Relaxed structures from a DFT study of the reaction NH3(g) + CH3* → NH2* + CH4(g) (exchange with a surface group; the molecule's H atom bonds to the surface group's C atom, and the rest of the molecule stays on the surface) at a surface Ga atom on otherwise H-covered GaN(0001), with one Mg atom in the nearest like top site that isn't bonded to the site

They can include metastable forms and reference structures, such as a clean host or a free molecule. Learned potentials proposed many of the starting structures, and made any amorphous part.

A slab (B3CF9Ga47H20MgN48, net moment 1 μB), relaxed in r2SCAN+rVV10 with the first 45 atoms held:
129
Lattice="11.0051 0 0 -5.5026 9.5307 0 0 0 27.5" pbc="T T F"
F 3.091 1.156 6
F 8.459 2.099 6
F -0.544 3.099 6
F -2.412 4.332 6
F 2.956 5.276 6
F 4.958 6.276 6
F 3.091 7.509 6
F -2.546 8.453 6
F -0.544 9.453 6
B 3.668 0 6.457
B -1.834 3.177 6.457
B 3.668 6.354 6.457
H 9.171 0 6.987
H 0.917 1.588 6.987
H 6.42 1.588 6.987
H 3.668 3.177 6.987
H 0.917 4.765 6.987
H 6.42 4.765 6.987
H -1.834 6.354 6.987
H -4.585 7.942 6.987
H 0.917 7.942 6.987
N 3.668 0 7.997
N 9.171 0 7.997
N 0.917 1.588 7.997
N 6.42 1.588 7.997
N -1.834 3.177 7.997
N 3.668 3.177 7.997
N 0.917 4.765 7.997
N 6.42 4.765 7.997
N -1.834 6.354 7.997
N 3.668 6.354 7.997
N -4.585 7.942 7.997
N 0.917 7.942 7.997
Ga 1.834 0 8.635
Ga 7.337 0 8.635
Ga -0.917 1.588 8.635
Ga 4.586 1.588 8.635
Ga 1.834 3.177 8.635
Ga 7.337 3.177 8.635
Ga -0.917 4.765 8.635
Ga 4.585 4.765 8.635
Ga -3.668 6.354 8.635
Ga 1.834 6.354 8.635
Ga -0.917 7.942 8.635
Ga 4.585 7.942 8.635
N 1.83 0 10.578
N 7.335 0.002 10.569
N -0.914 1.585 10.578
N 4.589 1.593 10.583
N 1.836 3.177 10.564
N 7.33 3.175 10.582
N -0.914 4.77 10.578
N 4.587 4.762 10.58
N 1.831 6.353 10.578
N 7.336 6.353 10.564
N -0.916 7.939 10.577
N 4.586 7.944 10.578
Ga 3.668 0 11.224
Ga 9.171 0 11.223
Ga 0.92 1.591 11.224
Ga 6.419 1.588 11.243
Ga -1.835 3.178 11.22
Ga 3.668 3.177 11.23
Ga 0.919 4.764 11.225
Ga 6.419 4.766 11.228
Ga -1.836 6.354 11.223
Ga 3.668 6.353 11.227
Ga -4.585 7.941 11.223
Ga 0.917 7.941 11.223
N 0.924 1.597 13.158
N 6.422 1.585 13.191
N -1.831 3.181 13.181
N 3.659 3.18 13.166
N 0.923 4.758 13.159
N 6.42 4.776 13.164
N -1.843 6.354 13.157
N 3.667 6.353 13.193
N 0.917 7.938 13.155
N 6.422 7.937 13.156
N -1.839 9.528 13.185
N 3.669 9.53 13.157
Ga 1.801 -0.001 13.801
Ga -0.901 1.569 13.793
Ga 4.581 1.61 13.824
Ga 7.32 3.193 13.818
Ga 4.598 4.741 13.815
Ga -0.9 4.794 13.798
Ga 1.806 6.35 13.808
Ga -0.906 7.918 13.8
Ga 4.602 7.964 13.806
Ga 1.833 3.178 13.863
Ga -3.669 6.359 13.853
Ga 1.843 9.51 13.853
N -0.899 1.58 15.753
N 4.515 1.606 15.776
N 1.818 3.183 15.775
N 7.355 3.252 15.771
N 4.598 4.743 15.778
N -0.891 4.807 15.754
N 1.811 6.334 15.771
N -3.664 6.378 15.762
N -0.912 7.919 15.757
N 4.614 7.95 15.772
N 1.865 9.447 15.755
N -3.717 9.525 15.759
Ga -1.814 3.199 16.034
Ga 3.667 6.352 16.045
Ga -1.861 9.52 16.03
Mg 6.433 1.573 16.352
Ga 0.925 1.606 16.513
Ga 3.625 3.173 16.538
Ga 0.921 4.745 16.52
Ga 6.445 4.813 16.505
Ga -1.857 6.357 16.512
Ga -4.571 7.926 16.528
Ga 0.928 7.942 16.505
Ga 3.646 9.527 16.5
H 0.9 1.574 18.064
H 0.873 4.782 18.07
H 6.443 4.784 18.062
H -1.83 6.351 18.062
H -4.572 7.949 18.078
H 0.87 7.946 18.062
H 6.801 1.181 18.528
C 3.7 3.129 18.506
H 6.25 1.689 18.604
H 3.42 2.141 18.881
H 4.692 3.382 18.883
H 2.996 3.843 18.937

A slab (B3CF9Ga47H23MgN49, net moment 1 μB), relaxed in r2SCAN+rVV10 with the first 45 atoms held:
133
Lattice="11.0051 0 0 -5.5026 9.5307 0 0 0 27.5" pbc="T T F"
F 3.091 1.156 6
F 8.459 2.099 6
F -0.544 3.099 6
F -2.412 4.332 6
F 2.956 5.276 6
F 4.958 6.276 6
F 3.091 7.509 6
F -2.546 8.453 6
F -0.544 9.453 6
B 3.668 0 6.457
B -1.834 3.177 6.457
B 3.668 6.354 6.457
H 9.171 0 6.987
H 0.917 1.588 6.987
H 6.42 1.588 6.987
H 3.668 3.177 6.987
H 0.917 4.765 6.987
H 6.42 4.765 6.987
H -1.834 6.354 6.987
H -4.585 7.942 6.987
H 0.917 7.942 6.987
N 3.668 0 7.997
N 9.171 0 7.997
N 0.917 1.588 7.997
N 6.42 1.588 7.997
N -1.834 3.177 7.997
N 3.668 3.177 7.997
N 0.917 4.765 7.997
N 6.42 4.765 7.997
N -1.834 6.354 7.997
N 3.668 6.354 7.997
N -4.585 7.942 7.997
N 0.917 7.942 7.997
Ga 1.834 0 8.635
Ga 7.337 0 8.635
Ga -0.917 1.588 8.635
Ga 4.586 1.588 8.635
Ga 1.834 3.177 8.635
Ga 7.337 3.177 8.635
Ga -0.917 4.765 8.635
Ga 4.585 4.765 8.635
Ga -3.668 6.354 8.635
Ga 1.834 6.354 8.635
Ga -0.917 7.942 8.635
Ga 4.585 7.942 8.635
N 1.83 0 10.576
N 7.333 0.003 10.571
N -0.912 1.586 10.577
N 4.591 1.593 10.582
N 1.837 3.176 10.567
N 7.33 3.172 10.585
N -0.914 4.772 10.579
N 4.585 4.76 10.582
N -3.668 6.354 10.563
N 1.83 6.354 10.578
N -0.916 7.94 10.575
N 4.587 7.943 10.577
Ga 3.668 0.001 11.222
Ga 9.171 0 11.216
Ga 0.921 1.588 11.227
Ga -1.832 3.178 11.217
Ga 3.669 3.172 11.234
Ga 0.92 4.763 11.222
Ga 6.419 4.768 11.221
Ga -1.835 6.358 11.225
Ga 3.667 6.353 11.225
Ga -4.584 7.943 11.223
Ga 0.913 7.94 11.225
Ga 6.415 1.586 11.25
N 3.672 9.529 13.148
N 3.664 0.001 13.174
N 0.926 1.593 13.161
N 6.415 1.581 13.208
N -1.826 3.181 13.179
N 3.661 3.17 13.177
N 0.924 4.758 13.157
N 6.419 4.779 13.154
N -1.841 6.363 13.16
N 3.665 6.353 13.192
N -4.58 7.94 13.154
N 0.908 7.938 13.156
Ga -0.9 1.565 13.789
Ga 4.566 1.587 13.844
Ga 7.323 3.2 13.798
Ga 4.599 4.738 13.805
Ga -0.9 4.8 13.789
Ga -3.669 6.36 13.841
Ga 1.8 6.353 13.805
Ga -0.918 7.942 13.826
Ga 4.606 7.965 13.795
Ga -3.68 9.528 13.818
Ga 1.851 9.497 13.841
Ga 1.829 3.176 13.856
N 7.361 3.268 15.75
N 1.888 9.434 15.738
N -3.717 9.521 15.745
N 4.46 1.602 15.816
N 10.091 1.572 15.752
N 1.806 3.182 15.772
N 4.598 4.746 15.764
N -0.889 4.808 15.751
N 1.807 6.334 15.774
N -3.668 6.373 15.755
N -0.919 7.939 15.76
N 4.604 7.952 15.759
Ga -1.813 3.2 16.016
Ga 3.664 6.353 16.026
Mg 6.441 1.574 16.245
Ga -1.887 9.503 16.311
Ga 0.917 1.591 16.471
Ga 3.611 3.203 16.544
Ga 0.918 4.747 16.52
Ga 6.44 4.809 16.5
Ga -1.852 6.364 16.47
Ga 6.422 7.929 16.484
Ga 0.917 7.953 16.489
Ga 3.648 9.517 16.496
H 5.641 1.347 17.996
H 0.913 1.529 18.037
H -1.849 6.38 18.038
H -4.58 7.946 18.046
H 9.184 0.026 18.054
H 0.868 4.766 18.072
H 6.421 4.778 18.057
H 0.86 7.96 18.055
N -2.074 9.346 18.348
C 3.622 3.336 18.513
H 2.517 0.174 18.632
H -2.023 8.36 18.611
H 3.518 4.376 18.834
H 4.15 0.32 18.854
H 4.568 2.974 18.928
H 2.795 2.781 18.959

A slab (B3F9Ga47H19MgN49, net moment 1 μB), relaxed in r2SCAN+rVV10 with the first 45 atoms held:
128
Lattice="11.0051 0 0 -5.5026 9.5307 0 0 0 27.5" pbc="T T F"
F 3.091 1.156 6
F 8.459 2.099 6
F -0.544 3.099 6
F -2.412 4.332 6
F 2.956 5.276 6
F 4.958 6.276 6
F 3.091 7.509 6
F -2.546 8.453 6
F -0.544 9.453 6
B 3.668 0 6.457
B -1.834 3.177 6.457
B 3.668 6.354 6.457
H 9.171 0 6.987
H 0.917 1.588 6.987
H 6.42 1.588 6.987
H 3.668 3.177 6.987
H 0.917 4.765 6.987
H 6.42 4.765 6.987
H -1.834 6.354 6.987
H -4.585 7.942 6.987
H 0.917 7.942 6.987
N 3.668 0 7.997
N 9.171 0 7.997
N 0.917 1.588 7.997
N 6.42 1.588 7.997
N -1.834 3.177 7.997
N 3.668 3.177 7.997
N 0.917 4.765 7.997
N 6.42 4.765 7.997
N -1.834 6.354 7.997
N 3.668 6.354 7.997
N -4.585 7.942 7.997
N 0.917 7.942 7.997
Ga 1.834 0 8.635
Ga 7.337 0 8.635
Ga -0.917 1.588 8.635
Ga 4.586 1.588 8.635
Ga 1.834 3.177 8.635
Ga 7.337 3.177 8.635
Ga -0.917 4.765 8.635
Ga 4.585 4.765 8.635
Ga -3.668 6.354 8.635
Ga 1.834 6.354 8.635
Ga -0.917 7.942 8.635
Ga 4.585 7.942 8.635
N -0.916 1.586 10.584
N 4.589 1.595 10.581
N 1.827 3.172 10.567
N 7.336 3.176 10.579
N -0.925 4.768 10.58
N 4.594 4.767 10.583
N -3.669 6.356 10.57
N 1.829 6.356 10.579
N -0.913 7.933 10.572
N 4.594 7.953 10.582
N -3.676 9.526 10.571
N 1.836 9.529 10.564
Ga 9.167 0.002 11.233
Ga 0.916 1.573 11.229
Ga 6.429 1.586 11.229
Ga 3.663 3.182 11.212
Ga 9.168 3.175 11.24
Ga 0.907 4.767 11.207
Ga 6.434 4.763 11.229
Ga -1.836 6.357 11.235
Ga 3.67 6.366 11.21
Ga -4.578 7.945 11.243
Ga 0.913 7.949 11.233
Ga -1.839 9.521 11.208
N 0.898 4.766 13.141
N -1.838 9.514 13.145
N 9.164 0.001 13.169
N 0.923 1.563 13.17
N 6.433 1.573 13.161
N 3.646 3.199 13.157
N 9.164 3.172 13.21
N 6.441 4.762 13.173
N -1.842 6.36 13.17
N 3.672 6.377 13.177
N -4.565 7.945 13.184
N 0.913 7.949 13.165
Ga 4.59 1.571 13.739
Ga 4.614 4.781 13.735
Ga 10.102 1.558 13.817
Ga 1.78 3.176 13.78
Ga -0.92 4.794 13.813
Ga 1.801 6.353 13.779
Ga -0.916 7.94 13.84
Ga 4.617 7.984 13.811
Ga 7.299 3.153 13.87
Ga -3.66 6.356 13.871
Ga -3.64 9.523 13.88
Ga 1.835 9.52 13.891
N 4.515 1.63 15.631
N 1.771 3.182 15.736
N 1.824 6.297 15.732
N -0.889 1.564 15.778
N 7.315 3.163 15.837
N -0.903 4.784 15.775
N 4.606 4.783 15.75
N 7.339 6.346 15.788
N -0.909 7.931 15.767
N 4.631 7.965 15.776
N -3.629 9.521 15.829
N 1.869 9.465 15.795
Ga 3.622 3.189 15.956
Ga 3.664 6.393 16.031
Ga 9.165 3.169 16.053
Ga 3.75 0.03 16.401
Ga 0.94 1.567 16.523
Ga 0.909 4.754 16.52
Ga 6.461 4.771 16.518
Ga -1.839 6.372 16.516
Ga -4.542 7.928 16.542
Ga 0.942 7.913 16.495
Ga 3.648 9.521 16.517
Mg 6.291 1.463 16.617
N 4.728 0.47 18.039
H 9.219 0.026 18.075
H 0.971 1.653 18.076
H 0.964 4.731 18.07
H 6.306 4.718 18.074
H -1.831 6.343 18.072
H 6.415 7.918 18.095
H 4.227 1.129 18.633
H -0.566 9.208 18.643
H 7.65 1.747 18.771
H 7.295 2.407 18.773
